Relaxed structures from a DFT study of NH2 adsorbed on aminated monoclinic HfO2(001), with 3.8 bridging NH2 and 3.8 bridging OH per nm²

They can include metastable forms and reference structures, such as a clean host or a free molecule. Learned potentials proposed many of the starting structures, and made any amorphous part.

A slab (H26Hf32N9O64, net moment 1 μB), relaxed in r2SCAN+rVV10 with the first 40 atoms held:
131
Lattice="10.179 0 0 0 10.3684 0 0 0 29" pbc="T T F"
H 4.284 1.05 5.001
H 9.373 1.047 5
H 4.287 6.232 5
H 9.374 6.232 5.001
H 3.098 2.048 5.49
H 8.188 2.046 5.488
H 3.101 7.231 5.486
H 8.187 7.23 5.488
N 3.767 1.36 5.815
N 8.857 1.359 5.814
N 3.769 6.543 5.813
N 8.856 6.543 5.814
O 4.429 3.962 6.258
O 9.518 3.962 6.258
O 4.428 9.146 6.258
O 9.518 9.146 6.258
H 0.518 0.019 6.366
H 5.608 0.019 6.365
H 0.519 5.203 6.365
H 5.607 5.203 6.369
O 1.145 0.739 6.639
O 6.234 0.739 6.64
O 1.146 5.925 6.638
O 6.234 5.923 6.642
Hf 2.993 4.974 7.156
Hf 8.082 4.974 7.157
Hf 2.992 10.159 7.157
Hf 8.082 10.158 7.157
Hf 5.071 2.413 7.383
Hf 10.161 2.412 7.382
Hf 5.071 7.597 7.383
Hf 10.16 7.596 7.383
O 1.775 3.385 7.637
O 6.864 3.384 7.637
O 1.775 8.568 7.637
O 6.864 8.569 7.637
O 3.574 1.24 8.471
O 8.664 1.239 8.471
O 3.574 6.424 8.47
O 8.663 6.423 8.471
O 4.039 3.897 8.772
O 9.128 3.897 8.773
O 4.042 9.082 8.773
O 9.125 9.08 8.781
O 0.78 1.692 9.329
O 5.873 1.69 9.329
O 0.782 6.876 9.328
O 5.871 6.876 9.328
Hf 2.464 2.774 9.654
Hf 7.555 2.776 9.656
Hf 2.464 7.961 9.653
Hf 7.549 7.964 9.663
Hf 4.708 0.219 10.113
Hf 9.787 0.224 10.111
Hf 4.697 5.406 10.106
Hf 9.784 5.41 10.109
O 1.317 4.3 10.364
O 6.409 4.298 10.365
O 1.324 9.491 10.357
O 6.418 9.487 10.382
O 3.133 1.331 11.046
O 3.128 6.518 11.042
O 8.216 1.333 11.052
O 8.214 6.523 11.051
O 3.619 3.84 11.325
O 8.711 3.839 11.325
O 3.629 9.023 11.323
O 8.717 9.033 11.356
O 0.341 0.865 12.012
O 5.434 0.865 12.024
O 0.329 6.047 12.015
O 5.434 6.054 12.004
Hf 2.048 4.945 12.262
Hf 7.148 4.949 12.264
Hf 2.053 10.126 12.261
Hf 7.163 10.145 12.3
Hf 4.274 2.394 12.712
Hf 9.374 2.398 12.719
Hf 4.293 7.583 12.704
Hf 9.375 7.591 12.732
O 0.891 3.465 13.032
O 5.964 3.477 13.03
O 0.916 8.614 12.996
O 5.998 8.643 13.028
O 2.695 1.267 13.607
O 7.804 1.296 13.628
O 2.726 6.451 13.601
O 7.79 6.462 13.619
O 3.18 3.931 13.897
O 8.271 3.949 13.889
O 3.201 9.114 13.888
O 8.286 9.136 13.973
O 4.926 1.827 14.736
O 10.044 1.831 14.738
O 4.981 6.982 14.733
O 10.072 6.972 14.736
Hf 1.68 2.744 14.985
Hf 6.742 2.756 14.962
Hf 1.699 7.912 14.954
Hf 6.762 7.949 14.969
Hf 3.751 0.201 15.218
Hf 3.76 5.38 15.216
Hf 8.841 5.395 15.221
Hf 8.858 0.274 15.341
O 0.552 9.585 15.587
O 0.521 4.441 15.696
O 5.621 4.458 15.716
O 5.613 9.616 15.687
H 6.233 0.01 15.935
H 1.149 10.299 15.931
H 1.148 5.158 15.98
H 6.24 5.171 16.015
O 2.309 1.201 16.135
O 7.239 1.193 16.107
O 2.332 6.387 16.133
O 7.442 6.451 16.159
N 8.081 3.79 16.534
N 2.99 8.983 16.545
N 2.989 3.803 16.55
N 8.074 8.996 16.692
H 8.787 3.119 16.819
H 3.65 3.105 16.871
H 3.655 8.289 16.867
H 8.726 8.292 17.021
H 2.472 4.112 17.365
H 7.571 4.053 17.37
H 2.468 9.282 17.36
N 9.43 0.621 17.487
H 7.466 9.228 17.47
H 10.176 0.158 17.999
H 8.722 0.953 18.136

A slab (H26Hf32N9O64, net moment 1 μB), relaxed in r2SCAN+rVV10 with the first 40 atoms held:
131
Lattice="10.179 0 0 0 10.3684 0 0 0 29" pbc="T T F"
H 4.284 1.05 5.001
H 9.373 1.047 5
H 4.287 6.232 5
H 9.374 6.232 5.001
H 3.098 2.048 5.49
H 8.188 2.046 5.488
H 3.101 7.231 5.486
H 8.187 7.23 5.488
N 3.767 1.36 5.815
N 8.857 1.359 5.814
N 3.769 6.543 5.813
N 8.856 6.543 5.814
O 4.429 3.962 6.258
O 9.518 3.962 6.258
O 4.428 9.146 6.258
O 9.518 9.146 6.258
H 0.518 0.019 6.366
H 5.608 0.019 6.365
H 0.519 5.203 6.365
H 5.607 5.203 6.369
O 1.145 0.739 6.639
O 6.234 0.739 6.64
O 1.146 5.925 6.638
O 6.234 5.923 6.642
Hf 2.993 4.974 7.156
Hf 8.082 4.974 7.157
Hf 2.992 10.159 7.157
Hf 8.082 10.158 7.157
Hf 5.071 2.413 7.383
Hf 10.161 2.412 7.382
Hf 5.071 7.597 7.383
Hf 10.16 7.596 7.383
O 1.775 3.385 7.637
O 6.864 3.384 7.637
O 1.775 8.568 7.637
O 6.864 8.569 7.637
O 3.574 1.24 8.471
O 8.664 1.239 8.471
O 3.574 6.424 8.47
O 8.663 6.423 8.471
O 4.039 3.896 8.772
O 9.128 3.897 8.773
O 4.042 9.082 8.773
O 9.125 9.08 8.781
O 0.78 1.692 9.329
O 5.873 1.689 9.329
O 0.782 6.876 9.328
O 5.871 6.876 9.328
Hf 2.464 2.774 9.654
Hf 7.555 2.776 9.656
Hf 2.464 7.961 9.653
Hf 7.549 7.964 9.663
Hf 4.708 0.219 10.113
Hf 9.787 0.224 10.111
Hf 4.697 5.406 10.106
Hf 9.784 5.41 10.109
O 1.317 4.3 10.364
O 6.408 4.298 10.365
O 1.324 9.491 10.357
O 6.418 9.487 10.382
O 3.133 1.331 11.046
O 3.128 6.518 11.042
O 8.216 1.333 11.052
O 8.214 6.523 11.051
O 3.619 3.84 11.325
O 8.711 3.839 11.325
O 3.629 9.022 11.323
O 8.717 9.033 11.356
O 0.341 0.865 12.012
O 5.434 0.865 12.024
O 0.329 6.047 12.015
O 5.433 6.054 12.004
Hf 2.048 4.945 12.262
Hf 7.147 4.949 12.264
Hf 2.054 10.126 12.261
Hf 7.163 10.145 12.299
Hf 4.274 2.394 12.712
Hf 9.374 2.398 12.718
Hf 4.293 7.583 12.704
Hf 9.374 7.59 12.732
O 0.892 3.464 13.032
O 5.964 3.477 13.03
O 0.916 8.613 12.996
O 5.998 8.643 13.028
O 2.695 1.267 13.607
O 7.804 1.296 13.628
O 2.726 6.451 13.6
O 7.789 6.462 13.619
O 3.18 3.931 13.897
O 8.271 3.948 13.889
O 3.201 9.114 13.888
O 8.286 9.136 13.973
O 4.926 1.827 14.736
O 10.044 1.831 14.738
O 4.98 6.983 14.734
O 10.072 6.971 14.736
Hf 1.68 2.744 14.985
Hf 6.742 2.756 14.962
Hf 1.699 7.912 14.954
Hf 6.761 7.949 14.969
Hf 3.751 0.201 15.218
Hf 3.76 5.38 15.216
Hf 8.841 5.395 15.221
Hf 8.858 0.274 15.34
O 0.553 9.585 15.587
O 0.521 4.441 15.695
O 5.621 4.458 15.715
O 5.613 9.616 15.689
H 6.233 0.011 15.936
H 1.149 10.299 15.931
H 1.148 5.157 15.98
H 6.24 5.17 16.014
O 2.308 1.2 16.135
O 7.239 1.192 16.107
O 2.332 6.386 16.133
O 7.441 6.45 16.159
N 8.079 3.791 16.535
N 2.991 8.982 16.545
N 2.988 3.802 16.55
N 8.076 8.992 16.69
H 8.786 3.12 16.823
H 3.649 3.105 16.871
H 3.656 8.288 16.865
H 8.729 8.288 17.016
H 2.471 4.113 17.364
H 7.568 4.055 17.369
H 2.469 9.28 17.36
N 9.427 0.616 17.487
H 7.469 9.221 17.47
H 10.174 0.153 17.998
H 8.718 0.943 18.137
